Relaxed crystal structures

MnFeS2 (P-3m1), relaxed in r2SCAN:
{"group": "P-3m1", "cell": {"a": 3.532, "c": 5.917}, "sites": [["Mn", "1a", 0, 0, 0], ["Fe", "1b", 0, 0, 0.5], ["S", "2d", "1/3", "2/3", 0.2569]]}

Mn3Fe2As2S (I4/mmm), relaxed in r2SCAN:
{"group": "I4/mmm", "cell": {"a": 3.715, "c": 17.938}, "sites": [["Mn", "2a", 0, 0, 0], ["Mn", "4e", 0, 0, 0.3647], ["Fe", "4d", 0, 0.5, 0.25], ["As", "4e", 0, 0, 0.1543], ["S", "2b", 0, 0, 0.5]]}

Mn2Fe2PS3 (Amm2), relaxed in r2SCAN:
{"group": "Amm2", "cell": {"a": 11.56, "b": 3.508, "c": 6.308}, "sites": [["Mn", "4c", 0.3674, 0, 0], ["Fe", "4c", 0.104, 0, 0.0285], ["P", "2a", 0, 0, 0.3425], ["S", "2b", 0.5, 0, 0.3363], ["S", "4c", 0.2387, 0, 0.6674]]}

Mn5Fe4As2Se5 (C2/m), relaxed in r2SCAN:
{"group": "C2/m", "cell": {"a": 38.847, "b": 3.811, "c": 3.865, "beta": 95.36}, "sites": [["Mn", "2a", 0, 0, 0], ["Mn", "4i", 0.1397, 0, 0.1292], ["Mn", "4i", 0.4298, 0, 0.4339], ["Fe", "4i", 0.2483, 0, 0.7446], ["Fe", "4i", 0.2923, 0, 0.3325], ["As", "4i", 0.2086, 0, 0.1908], ["Se", "2d", 0, 0.5, 0.5], ["Se", "4i", 0.0699, 0, 0.065], ["Se", "4i", 0.3596, 0, 0.3684]]}

Mn2Fe2AsSe2 (P21/m), relaxed in r2SCAN:
{"group": "P2_1/m", "cell": {"a": 3.87, "b": 3.806, "c": 16.629, "beta": 90.42}, "sites": [["Mn", "2e", 0.2417, 0.25, 0.2563], ["Mn", "2e", 0.2516, 0.25, 0.5819], ["Fe", "2e", 0.2894, 0.25, 0.9014], ["Fe", "2e", 0.7462, 0.25, 0.0038], ["As", "2e", 0.2324, 0.25, 0.0962], ["Se", "2e", 0.2477, 0.25, 0.4189], ["Se", "2e", 0.257, 0.25, 0.7452]]}

Mn5Fe4Ge2Se5 (I4/mmm), relaxed in r2SCAN:
{"group": "I4/mmm", "cell": {"a": 3.843, "c": 38.586}, "sites": [["Mn", "2a", 0, 0, 0], ["Mn", "4e", 0, 0, 0.4291], ["Mn", "4e", 0, 0, 0.1403], ["Fe", "4e", 0, 0, 0.2907], ["Fe", "4d", 0, 0.5, 0.25], ["Ge", "4e", 0, 0, 0.2093], ["Se", "2b", 0, 0, 0.5], ["Se", "4e", 0, 0, 0.0704], ["Se", "4e", 0, 0, 0.3585]]}

Mn5Fe4Sb2Se5 (I4/mmm), relaxed in r2SCAN:
{"group": "I4/mmm", "cell": {"a": 3.905, "c": 39.941}, "sites": [["Mn", "2a", 0, 0, 0], ["Mn", "4e", 0, 0, 0.4312], ["Mn", "4e", 0, 0, 0.1324], ["Fe", "4e", 0, 0, 0.2878], ["Fe", "4d", 0, 0.5, 0.25], ["Sb", "4e", 0, 0, 0.2036], ["Se", "2b", 0, 0, 0.5], ["Se", "4e", 0, 0, 0.0669], ["Se", "4e", 0, 0, 0.3635]]}

Mn2Fe2AsSe2 (P4/nmm), relaxed in r2SCAN:
{"group": "P4/nmm", "origin": 1, "cell": {"a": 3.849, "c": 33.16}, "sites": [["Fe", "4f", 0, 0, 0.0856], ["Fe", "2c", 0, 0.5, 0.038], ["Fe", "2c", 0, 0.5, 0.8673], ["As", "2c", 0, 0.5, 0.1333], ["As", "2c", 0, 0.5, 0.9627], ["Mn", "2c", 0, 0.5, 0.2136], ["Mn", "2c", 0, 0.5, 0.3783], ["Mn", "2c", 0, 0.5, 0.5425], ["Mn", "2c", 0, 0.5, 0.7066], ["Se", "2c", 0, 0.5, 0.2953], ["Se", "2c", 0, 0.5, 0.4594], ["Se", "2c", 0, 0.5, 0.6235], ["Se", "2c", 0, 0.5, 0.7879]]}
